Relaxed point defects in LaMoO5 (P21/c)

Each is one defect in a periodic cell, named by the atoms that it adds and removes. Nearby atoms may have rearranged, and its site needn't be the most stable one. Unless it was free, the lattice is the bulk crystal's, which may come from another functional.

N in place of one O atom (La12Mo12NO59, charge -1), loosely relaxed in r2SCAN:
84
Lattice="7.7815 0 6.4156 8.47 0 -6.5127 0 13.1102 0" pbc="T T T"
La 6.94 7.452 -5.083
O 9.136 3.188 -4.797
La 8.41 0.882 -4.711
O 10.194 12.233 -4.381
Mo 9.664 4.732 -4.16
O 8.785 8.583 -3.789
O 8.252 5.717 -3.632
O 7.087 12.3 -3.588
O 6.491 0.552 -3.382
O 12.259 0.817 -3.004
O 11.025 7.219 -3.012
O 5.835 7.324 -3.007
O 10.645 4.39 -2.773
O 5.23 4.499 -2.703
Mo 9.71 8.315 -2.332
O 9.156 0.961 -2.232
O 3.724 0.898 -2.105
Mo 4.47 8.173 -2.006
O 10.285 9.903 -1.853
La 10.907 12.254 -1.874
La 5.476 12.159 -1.83
O 4.795 9.891 -1.683
O 7.665 3.335 -1.582
O 12.975 3.305 -1.594
O 2.253 3.314 -1.502
La 12.343 5.709 -1.457
La 6.983 5.776 -1.417
O 13.852 7.617 -1.19
O 8.475 7.724 -1.182
Mo 8.197 1.801 -0.955
Mo 13.551 1.758 -1.037
O 2.977 7.567 -0.975
Mo 2.729 1.764 -0.877
N 5.393 7.268 -0.472
O 12.602 11.012 -0.492
O 1.745 11.104 -0.505
O 7.292 11.078 -0.518
O 1.283 0.802 -0.369
O 6.778 0.828 -0.381
O 10.951 7.419 -0.412
O 12.211 0.718 -0.33
O 15.789 5.98 -0.215
O 10.349 6.059 -0.231
O 4.998 5.956 -0.044
O 9.563 12.434 0.213
O 14.913 12.417 0.167
O 4.159 12.357 0.35
O 9.219 2.142 0.405
O 14.518 2.136 0.357
O 3.686 2.051 0.546
Mo 2.729 11.39 0.895
Mo 8.22 11.401 0.924
Mo 13.576 11.382 0.898
O 12.961 5.598 1.03
O 2.177 5.543 1.097
O 7.646 5.694 1.069
La 3.838 7.439 1.375
O 14.192 9.846 1.431
La 9.448 7.472 1.458
O 8.794 9.848 1.478
O 3.23 9.85 1.529
O 6.151 3.284 1.597
O 11.691 3.093 1.676
La 10.885 0.816 1.796
La 5.505 0.932 1.837
O 6.953 12.049 2.04
O 12.365 11.997 2.095
Mo 12.041 4.695 2.288
Mo 6.632 4.828 2.276
O 5.647 8.586 2.739
O 10.504 5.492 2.756
O 9.419 12.278 2.843
O 5.187 5.739 2.883
O 8.872 0.549 3.03
O 11.146 8.162 2.961
O 4.368 12.559 3.312
O 7.954 7.265 3.46
O 7.606 4.446 3.652
Mo 6.6 8.277 4.161
O 6.29 1.105 4.294
La 7.725 12.221 4.543
O 7.144 9.856 4.693
La 9.323 5.749 5.031
O 7.876 7.357 6.096

N in place of one O atom (La12Mo12NO59, charge +1), loosely relaxed in r2SCAN:
84
Lattice="7.7815 0 6.4156 8.47 0 -6.5127 0 13.1102 0" pbc="T T T"
La 7.024 7.451 -5.11
O 9.2 3.3 -4.909
La 8.603 0.899 -4.608
O 9.988 11.997 -4.384
Mo 9.718 4.8 -4.194
O 8.714 8.566 -3.667
O 8.272 5.72 -3.57
O 11.886 0.53 -3.446
O 7.522 12.622 -3.029
O 6.959 0.892 -2.868
O 10.967 7.204 -2.948
O 5.861 7.407 -2.949
O 10.703 4.37 -2.839
O 5.172 4.498 -2.728
Mo 4.439 8.464 -2.606
O 4.765 10.128 -2.265
O 3.885 1.079 -2.201
Mo 9.609 8.23 -2.211
O 9.407 1.136 -2.066
La 10.771 12.202 -1.909
La 5.492 12.385 -1.844
O 10.158 9.783 -1.656
O 2.177 3.282 -1.52
O 7.57 3.334 -1.492
O 13.154 3.324 -1.528
La 6.929 5.631 -1.448
La 12.309 5.623 -1.394
O 3.083 7.737 -1.421
O 13.93 7.522 -1.189
O 8.321 7.592 -1.091
Mo 2.754 1.732 -0.956
Mo 13.578 1.732 -0.929
Mo 8.142 1.762 -0.949
N 4.406 7.76 -0.665
O 12.623 11.111 -0.617
O 12.112 0.802 -0.448
O 4.829 6.475 -0.397
O 10.821 7.284 -0.404
O 1.843 10.958 -0.407
O 7.064 10.952 -0.428
O 1.403 0.707 -0.271
O 6.813 0.711 -0.235
O 10.273 5.905 -0.212
O 15.91 5.944 -0.153
O 15.068 12.248 0.332
O 9.492 12.299 0.305
O 4.117 12.379 0.259
O 3.749 2.091 0.413
O 14.542 1.954 0.499
O 9.066 2.105 0.489
Mo 13.589 11.342 0.81
Mo 8.101 11.3 0.914
O 7.398 5.586 1.033
Mo 2.779 11.356 1.003
O 2.262 5.682 1.11
O 12.975 5.672 1.061
La 9.234 7.389 1.361
O 13.998 9.752 1.436
O 8.676 9.764 1.521
O 11.604 3.192 1.574
O 3.362 9.82 1.614
La 3.949 7.497 1.713
La 5.418 0.79 1.836
La 10.798 0.873 1.755
O 6.066 3.152 1.768
O 12.642 12.255 2.026
O 7.101 12.073 2.197
Mo 11.997 4.746 2.256
Mo 6.585 4.692 2.375
O 11.198 8.384 2.378
O 10.511 5.617 2.769
O 5.851 8.525 2.76
O 5.154 5.651 2.921
O 3.982 12.263 2.899
O 9.743 12.455 3.237
O 9.115 0.696 3.409
O 8.078 7.178 3.527
O 7.648 4.399 3.71
Mo 6.736 8.203 4.244
O 6.083 0.86 4.352
La 7.899 12.165 4.662
O 7.241 9.766 4.818
La 9.371 5.617 5.044
O 7.978 7.322 6.118

N in place of one O atom (La12Mo12NO59, charge +2, atomic moments summing to 0.7 μB), loosely relaxed in r2SCAN:
84
Lattice="7.7815 0 6.4156 8.47 0 -6.5127 0 13.1102 0" pbc="T T T"
O 8.422 5.249 -6.103
O 8.828 6.672 -6.048
La 6.811 7.632 -5.005
La 8.564 0.869 -4.585
Mo 9.644 5.406 -4.505
O 9.997 11.998 -4.368
N 9.527 3.457 -4.203
O 8.756 8.668 -3.892
O 8.189 6.026 -3.565
O 11.888 0.56 -3.382
O 10.762 6.832 -3.312
O 7.299 12.505 -3.259
O 10.281 3.972 -3.25
O 6.778 0.779 -3.018
O 5.65 7.411 -2.875
O 5.192 4.587 -2.766
Mo 9.632 8.189 -2.459
Mo 4.178 8.359 -2.434
O 3.865 1.096 -2.167
O 9.278 0.951 -2.105
O 10.431 9.645 -1.985
La 10.84 12.158 -1.909
La 5.376 12.293 -1.863
O 4.614 9.924 -1.826
O 2.135 3.336 -1.6
O 7.565 3.264 -1.599
O 12.972 3.366 -1.527
La 12.409 5.685 -1.508
La 7.02 5.627 -1.412
O 8.375 7.779 -1.263
O 3.211 7.497 -1.182
O 14.163 7.474 -1.084
Mo 8.073 1.704 -0.991
Mo 2.689 1.776 -0.992
Mo 13.583 1.824 -0.924
O 10.853 7.332 -0.675
O 10.287 5.964 -0.455
O 1.722 11.03 -0.459
O 7.064 11.008 -0.479
O 12.61 11.064 -0.513
O 12.21 0.794 -0.376
O 6.698 0.722 -0.306
O 1.329 0.792 -0.257
O 6.013 7.123 0.134
O 5.414 5.765 0.34
O 9.506 12.257 0.312
O 4.041 12.404 0.263
O 14.966 12.409 0.293
O 3.654 2.149 0.397
O 9.017 2.055 0.43
O 14.634 2.151 0.424
O 2.558 5.521 0.883
Mo 8.061 11.332 0.899
Mo 2.702 11.354 0.936
Mo 13.557 11.45 0.887
O 12.961 5.754 0.989
O 7.848 5.473 1.131
La 9.258 7.46 1.194
La 4.021 7.493 1.3
O 3.28 9.781 1.449
O 8.555 9.767 1.522
O 11.602 3.263 1.575
O 14.051 9.906 1.575
O 6.007 3.295 1.731
La 5.34 0.894 1.8
La 10.759 0.925 1.767
O 7.082 12.177 2.149
O 12.482 12.263 2.06
Mo 12.02 4.82 2.222
Mo 6.557 4.86 2.238
O 11.054 8.554 2.505
O 10.542 5.738 2.71
O 5.579 8.73 2.781
O 5.203 5.922 2.938
O 4.054 12.324 2.957
O 9.709 12.554 3.281
O 9.127 0.813 3.477
O 8.049 7.424 3.584
O 7.452 4.587 3.721
Mo 6.603 8.364 4.126
O 6.072 1.017 4.309
La 7.809 12.286 4.632
O 7.12 9.874 4.806
La 9.329 5.605 4.883

N in place of one O atom (La12Mo12NO59, atomic moments summing to 0.7 μB), loosely relaxed in r2SCAN:
84
Lattice="7.7815 0 6.4156 8.47 0 -6.5127 0 13.1102 0" pbc="T T T"
La 6.957 7.465 -5.093
O 9.15 3.22 -4.852
La 8.415 0.889 -4.716
O 10.206 12.226 -4.39
Mo 9.666 4.76 -4.206
O 8.771 8.561 -3.752
O 8.242 5.731 -3.65
O 7.108 12.32 -3.564
O 6.524 0.575 -3.35
O 12.279 0.808 -2.966
O 11.056 7.234 -2.989
O 5.654 7.287 -2.953
O 10.646 4.417 -2.823
O 5.234 4.48 -2.714
Mo 4.277 8.28 -2.276
Mo 9.717 8.291 -2.311
O 9.175 0.934 -2.236
O 3.72 0.899 -2.107
La 10.917 12.241 -1.857
O 10.271 9.871 -1.81
La 5.484 12.19 -1.831
O 4.785 9.848 -1.69
O 7.664 3.292 -1.617
O 12.966 3.303 -1.587
O 2.267 3.327 -1.514
La 7.021 5.683 -1.427
La 12.355 5.683 -1.449
O 13.875 7.604 -1.177
O 8.495 7.651 -1.152
O 3.1 7.542 -1.116
Mo 8.192 1.762 -0.973
Mo 13.54 1.751 -1.032
Mo 2.721 1.763 -0.886
O 12.601 11 -0.461
O 1.74 11.108 -0.529
O 7.271 11.075 -0.528
O 1.273 0.808 -0.383
O 6.768 0.802 -0.383
O 10.975 7.363 -0.358
O 12.196 0.722 -0.313
O 10.383 5.997 -0.185
O 15.805 5.978 -0.194
N 5.616 7.24 -0.243
O 5.115 5.982 0.011
O 9.552 12.424 0.213
O 14.917 12.395 0.185
O 9.196 2.125 0.391
O 14.494 2.124 0.374
O 4.161 12.324 0.357
O 3.671 2.03 0.542
Mo 2.716 11.373 0.88
Mo 8.2 11.398 0.914
Mo 13.575 11.378 0.924
O 13.021 5.602 1.04
O 2.189 5.59 1.059
O 7.676 5.591 1.066
La 3.851 7.456 1.406
La 9.321 7.463 1.353
O 3.19 9.812 1.502
O 8.743 9.832 1.465
O 14.169 9.832 1.485
O 6.114 3.261 1.628
O 11.533 3.219 1.704
La 10.866 0.84 1.794
La 5.49 0.904 1.846
O 6.941 12.043 2.04
O 12.377 12.027 2.115
Mo 6.642 4.782 2.299
Mo 12.036 4.777 2.301
O 5.647 8.582 2.746
O 11.106 8.587 2.723
O 10.6 5.747 2.823
O 9.414 12.288 2.841
O 5.221 5.739 2.878
O 8.859 0.557 3.029
O 4.398 12.55 3.368
O 7.956 7.226 3.453
O 7.61 4.388 3.683
Mo 6.609 8.26 4.16
O 6.294 1.115 4.311
La 7.709 12.224 4.531
O 7.174 9.823 4.694
La 9.278 5.677 5.006
O 7.912 7.346 6.11
